Relaxed crystal structures

SrSn2As2 (P63mc), relaxed in r2SCAN+rVV10:
{"group": "P6_3mc", "cell": {"a": 4.168, "c": 18.96}, "sites": [["Sr", "2b", "1/3", "2/3", 0.75], ["Sn", "2a", 0, 0, 0.072], ["Sn", "2b", "1/3", "2/3", 0.4306], ["As", "2b", "1/3", "2/3", 0.1461], ["As", "2a", 0, 0, 0.3563]]}

SrLaSn2As3 (R3m), relaxed in r2SCAN+rVV10:
{"group": "R3m", "cell": {"a": 4.281, "c": 37.286}, "sites": [["Sr", "3a", 0, 0, 0.283], ["La", "3a", 0, 0, 0.7112], ["Sn", "3a", 0, 0, 0.1339], ["Sn", "3a", 0, 0, 0.8602], ["As", "3a", 0, 0, 0.0005], ["As", "3a", 0, 0, 0.4304], ["As", "3a", 0, 0, 0.562]]}

NaSnBiAs2 (R3m), relaxed in r2SCAN+rVV10:
{"group": "R3m", "cell": {"a": 4.11, "c": 27.74}, "sites": [["Na", "3a", 0, 0, 0], ["Sn", "3a", 0, 0, 0.7836], ["Bi", "3a", 0, 0, 0.208], ["As", "3a", 0, 0, 0.4026], ["As", "3a", 0, 0, 0.5942]]}

KSnBiAs2 (R3m), relaxed in r2SCAN+rVV10:
{"group": "R3m", "cell": {"a": 4.161, "c": 29.555}, "sites": [["K", "3a", 0, 0, 0], ["Sn", "3a", 0, 0, 0.7875], ["Bi", "3a", 0, 0, 0.2055], ["As", "3a", 0, 0, 0.4104], ["As", "3a", 0, 0, 0.5873]]}

KSnSbAs2 (R3m), relaxed in HSE06:
{"group": "R3m", "cell": {"a": 4.122, "c": 29.512}, "sites": [["K", "3a", 0, 0, 0], ["Sn", "3a", 0, 0, 0.7897], ["Sb", "3a", 0, 0, 0.2027], ["As", "3a", 0, 0, 0.4124], ["As", "3a", 0, 0, 0.5812]]}

KSnBiAs2 (P3m1), relaxed in r2SCAN+rVV10:
{"group": "P3m1", "cell": {"a": 4.104, "c": 10.262}, "sites": [["K", "1a", 0, 0, 0], ["Sn", "1a", 0, 0, 0.3653], ["Bi", "1b", "1/3", "2/3", 0.6275], ["As", "1b", "1/3", "2/3", 0.2345], ["As", "1c", "2/3", "1/3", 0.772]]}

CsSnBiAs2 (P3m1), relaxed in r2SCAN+rVV10:
{"group": "P3m1", "cell": {"a": 4.141, "c": 10.899}, "sites": [["Cs", "1a", 0, 0, 0], ["Sn", "1a", 0, 0, 0.3736], ["Bi", "1b", "1/3", "2/3", 0.6198], ["As", "1b", "1/3", "2/3", 0.2519], ["As", "1c", "2/3", "1/3", 0.7543]]}
